Tetragonal AgCu2PSe4 from first principles

AgCu2PSe4 was built from AgCu2VSe4 (P-42m; itself a constructed crystal) by replacing V by P.

How was it computed?
Structure relaxed by PBEsol in the program VASP. Also run on that structure: the hybrid HSE06 (VASP) and TASK (VASP). Relaxed separately: the machine-learned potential MACE-MPA-0.

Computing times, on virtual CPUs of a shared AMD EPYC server
Method | k-points | One run
PBEsol (VASP) | 7×7×6 | 3.5 min on 1 CPU
TASK (VASP) | 7×7×6 | 20 min on 2 CPUs
HSE06 (VASP) | 4×4×4 | 11 min on 16 CPUs
MACE-MPA-0 | n/a | under 1 s on 1 CPU
One run is the wall time to compute the 8-atom cell from scratch, at fixed geometry with those k-points, plus any analysis of its bands, orbitals and charges, which differs between methods.

The formation energy's elemental references include orthorhombic P. TASK is a meta-GGA for band gaps, whose exchange depends strongly on the kinetic energy density, with LDA correlation.

Where are the atoms?
The crystal is tetragonal (P-42m). Its primitive cell in fractional coordinates:
a, b, c = 5.786, 5.786, 6.562 Å; α, β, γ = 90°, 90°, 90°
P 0 0 0.5
Cu 0.5 0 0.5
Cu 0 0.5 0.5
Se 0.2225 0.2225 0.2999
Se 0.2225 0.7775 0.7001
Se 0.7775 0.7775 0.2999
Se 0.7775 0.2225 0.7001
Ag 0 0 0

Cu has 4 Se at 2.44 Å; Ag has 4 Se at 2.68 Å; P has 4 Se at 2.24 Å.

What is known of its stability?
At 0 K, PBEsol finds almost no stiffness against one strain. In PBEsol it is unstable against its elements.

What does the calculation predict?
Band gap (eV): PBEsol gives 0.12, HSE06 gives 1.19, TASK gives 0.71
Formation energy (eV/atom): PBEsol gives 0.056, MACE-MPA-0 gives −0.035
Volume per atom (Å³): PBEsol gives 27.46, MACE-MPA-0 gives 28.67
Bulk modulus (GPa): MACE-MPA-0 gives 16
Harmonic-mean electron mass (m_e): TASK gives 0.804
Harmonic-mean hole mass (m_e): TASK gives 0.84
Highest TO phonon at Γ (cm⁻¹): PBEsol gives 409, MACE-MPA-0 gives 368

The PBEsol gap is so narrow that the bands may be crossed or inverted.